Relaxed structures: P63/mmc Ti2InN(0001) on P21/c LaTaO4(001)

10 cells of Ti2InN(0001) on 2 of LaTaO4(001), with [1-100] along [010]; the film is strained by +4.8% and −0.6% in the plane and −1.3% along its normal. The learned potential PET-MAD placed the film on the substrate, for up to three pairs of terminations. DFT then relaxed up to 6 Å on each side of the interface, with the rest of the substrate held and the rest of the film rigid, and the same atoms of each slab alone.

The interface (20 In, 20 La, 20 N, 80 O, 20 Ta and 40 Ti atoms), relaxed in r2SCAN+rVV10:
200
Lattice="5.5612 0 0 0 15.2348 0 0 0 44.8" pbc="T T F"
O 4.674 6.213 6.803
O 4.674 13.83 6.803
La 1.226 5.047 7.182
La 1.226 12.664 7.182
O 2.657 2.759 7.364
O 2.657 10.376 7.364
O 0.158 3.07 7.663
O 2.252 7.516 7.741
O 0.158 10.687 7.663
O 2.252 15.133 7.741
Ta 1.396 1.602 8.097
Ta 1.396 9.219 8.097
Ta 4.119 6.748 8.48
Ta 4.119 14.365 8.48
O 5.136 0.768 8.605
O 5.136 8.386 8.605
O 2.813 5.225 8.87
O 2.813 12.843 8.87
O 5.516 5.518 9.124
O 5.516 13.135 9.124
La 4.088 3.267 9.355
La 4.088 10.884 9.355
O 1.989 1.871 9.835
O 1.989 9.489 9.835
O 3.739 7.113 10.619
O 3.739 14.73 10.619
La 1.544 5.932 10.921
La 1.544 13.55 10.921
O 0.052 3.439 11.208
O 0.052 11.057 11.208
O 2.677 3.899 11.473
O 2.677 11.516 11.473
O 0.508 0.638 11.803
Ta 1.48 2.319 11.788
O 0.508 8.255 11.803
Ta 1.48 9.936 11.788
O 3.252 1.579 12.411
O 3.252 9.197 12.411
Ta 4.26 7.521 12.482
Ta 4.26 15.139 12.482
O 5.469 5.933 12.725
O 5.469 13.55 12.725
O 2.836 6.33 12.964
O 2.836 13.948 12.964
La 4.29 3.959 13.276
La 4.29 11.577 13.276
O 0.921 2.684 13.614
O 0.921 10.301 13.614
O 4.64 0.298 14.407
O 4.64 7.916 14.407
La 1.271 6.64 14.745
La 1.271 14.258 14.745
O 2.725 4.269 15.057
O 2.725 11.887 15.057
O 0.092 4.666 15.296
O 0.092 12.284 15.296
Ta 1.301 3.078 15.539
Ta 1.301 10.696 15.539
O 2.31 1.403 15.61
O 2.31 9.02 15.61
O 5.09 2.352 16.233
O 5.09 9.969 16.233
Ta 4.082 0.676 16.304
Ta 4.082 8.294 16.304
O 2.873 6.706 16.547
O 2.873 14.323 16.547
O 5.506 7.103 16.787
O 5.506 14.72 16.787
La 4.052 4.732 17.098
La 4.052 12.349 17.098
O 1.86 3.456 17.436
O 1.86 11.074 17.436
O 3.702 1.071 18.229
O 3.702 8.688 18.229
La 1.509 7.413 18.567
La 1.509 15.03 18.567
O 0.056 5.042 18.879
O 0.056 12.659 18.879
O 2.689 5.439 19.118
O 2.689 13.056 19.118
O 0.471 2.175 19.432
Ta 1.479 3.851 19.362
O 0.471 9.793 19.432
Ta 1.479 11.468 19.362
O 3.288 10.757 20.046
O 3.255 3.143 20.062
Ta 4.252 1.458 20.169
Ta 4.234 9.064 20.171
O 5.45 7.476 20.308
O 5.455 15.12 20.4
O 2.791 0.325 20.643
O 2.756 7.918 20.593
La 4.357 5.467 20.805
La 4.311 13.076 20.876
O 0.955 11.928 21.231
O 0.852 4.131 21.264
O 4.648 1.848 22.13
O 4.583 9.221 22.128
La 1.208 8.405 22.274
La 1.231 0.627 22.432
O 2.707 5.715 22.436
O 2.688 13.589 22.717
O 0.163 6.233 22.849
O 2.318 10.595 22.788
O 0.125 13.838 22.824
Ta 1.341 4.62 23.157
O 2.324 2.932 23.337
Ta 1.34 12.216 23.263
O 5.191 11.4 23.763
La 3.89 6.731 24.118
Ta 4.099 2.3 24.151
O 5.202 3.932 24.246
Ta 3.59 10.259 24.204
O 2.39 8.535 24.443
La 4.127 13.816 24.402
O 5.453 0.917 24.564
O 1.968 5.246 24.903
O 2.884 0.938 25.057
O 1.508 13.282 25.311
O 4.726 8.836 25.353
Ti 5.16 4.124 26.386
Ti 2.579 11.786 26.429
Ti 2.668 8.808 26.511
Ti 5.306 1.111 26.562
Ti 2.633 2.509 26.592
Ti 2.561 5.653 26.701
Ti 5.331 10.262 26.668
Ti 5.46 13.28 26.732
Ti 2.479 14.878 26.661
Ti 5.258 7.284 26.771
N 0.655 2.647 27.567
N 3.554 1.119 27.738
N 3.475 4.118 27.675
N 0.646 5.674 27.651
N 0.779 8.788 27.677
N 3.516 10.263 27.75
N 0.761 11.77 27.713
N 3.468 13.316 27.664
N 0.691 14.834 27.724
N 3.462 7.223 27.757
Ti 1.636 1.125 28.737
Ti 1.571 4.141 28.686
Ti 1.644 7.252 28.731
Ti 4.441 2.664 28.766
Ti 4.424 5.653 28.772
Ti 4.435 8.727 28.814
Ti 1.674 10.275 28.752
Ti 4.405 11.803 28.772
Ti 1.673 13.28 28.801
Ti 4.42 14.82 28.776
In 5.379 1.122 31.136
In 2.599 2.646 31.136
In 5.379 4.169 31.136
In 2.599 5.693 31.136
In 5.379 7.216 31.136
In 2.599 8.74 31.136
In 5.379 10.263 31.136
In 2.599 11.787 31.136
In 5.379 13.31 31.136
In 2.599 14.833 31.136
Ti 1.666 1.117 33.476
Ti 4.447 2.64 33.476
Ti 1.666 4.164 33.476
Ti 4.447 5.687 33.476
Ti 1.666 7.211 33.476
Ti 4.447 8.734 33.476
Ti 1.666 10.258 33.476
Ti 4.447 11.781 33.476
Ti 1.666 13.305 33.476
Ti 4.447 14.828 33.476
N 3.514 1.117 34.545
N 0.734 2.64 34.545
N 3.514 4.164 34.545
N 0.734 5.687 34.545
N 3.514 7.211 34.545
N 0.734 8.734 34.545
N 3.514 10.258 34.545
N 0.734 11.781 34.545
N 3.514 13.305 34.545
N 0.734 14.828 34.545
Ti 5.363 1.115 35.618
Ti 2.582 2.638 35.618
Ti 5.363 4.162 35.618
Ti 2.582 5.685 35.618
Ti 5.363 7.209 35.618
Ti 2.582 8.732 35.618
Ti 5.363 10.256 35.618
Ti 2.582 11.779 35.618
Ti 5.363 13.303 35.618
Ti 2.582 14.826 35.618
In 1.646 1.105 38.057
In 4.426 2.628 38.057
In 1.646 4.152 38.057
In 4.426 5.675 38.057
In 1.646 7.199 38.057
In 4.426 8.722 38.057
In 1.646 10.245 38.057
In 4.426 11.769 38.057
In 1.646 13.293 38.057
In 4.426 14.816 38.057

The strained slab of P63/mmc Ti2InN(0001) alone (20 In, 20 N and 40 Ti atoms), relaxed in r2SCAN+rVV10:
80
Lattice="5.5612 0 0 0 15.2348 0 0 0 25.6" pbc="T T F"
Ti 5.405 1.115 7.055
Ti 2.625 2.639 7.055
Ti 5.406 4.162 7.055
Ti 2.625 5.685 7.055
Ti 5.406 7.209 7.055
Ti 2.626 8.732 7.055
Ti 5.405 10.255 7.055
Ti 2.625 11.78 7.055
Ti 5.407 13.303 7.055
Ti 2.625 14.825 7.055
N 3.544 1.115 8.12
N 0.763 2.638 8.12
N 3.544 4.162 8.12
N 0.763 5.685 8.12
N 3.544 7.209 8.12
N 0.763 8.732 8.12
N 3.544 10.256 8.12
N 0.763 11.779 8.12
N 3.544 13.303 8.12
N 0.763 14.826 8.12
Ti 1.689 1.115 9.2
Ti 4.469 2.638 9.2
Ti 1.689 4.162 9.2
Ti 4.469 5.685 9.2
Ti 1.689 7.209 9.2
Ti 4.469 8.732 9.2
Ti 1.689 10.256 9.2
Ti 4.469 11.779 9.2
Ti 1.689 13.303 9.2
Ti 4.469 14.826 9.2
In 5.411 1.116 11.573
In 2.631 2.64 11.573
In 5.411 4.163 11.573
In 2.631 5.687 11.573
In 5.411 7.21 11.573
In 2.631 8.733 11.573
In 5.411 10.257 11.573
In 2.631 11.78 11.573
In 5.411 13.304 11.573
In 2.631 14.827 11.573
Ti 1.698 1.111 13.914
Ti 4.479 2.634 13.914
Ti 1.698 4.158 13.914
Ti 4.479 5.681 13.914
Ti 1.698 7.205 13.914
Ti 4.479 8.728 13.914
Ti 1.698 10.252 13.914
Ti 4.479 11.775 13.914
Ti 1.698 13.299 13.914
Ti 4.479 14.822 13.914
N 3.546 1.111 14.983
N 0.766 2.634 14.983
N 3.546 4.158 14.983
N 0.766 5.681 14.983
N 3.546 7.205 14.983
N 0.766 8.728 14.983
N 3.546 10.252 14.983
N 0.766 11.775 14.983
N 3.546 13.299 14.983
N 0.766 14.822 14.983
Ti 5.395 1.109 16.055
Ti 2.614 2.632 16.055
Ti 5.395 4.156 16.055
Ti 2.614 5.679 16.055
Ti 5.395 7.203 16.055
Ti 2.614 8.726 16.055
Ti 5.395 10.25 16.055
Ti 2.614 11.773 16.055
Ti 5.395 13.297 16.055
Ti 2.614 14.82 16.055
In 1.678 1.099 18.494
In 4.458 2.622 18.494
In 1.678 4.146 18.494
In 4.458 5.669 18.494
In 1.678 7.193 18.494
In 4.458 8.716 18.494
In 1.678 10.239 18.494
In 4.458 11.763 18.494
In 1.678 13.287 18.494
In 4.458 14.81 18.494
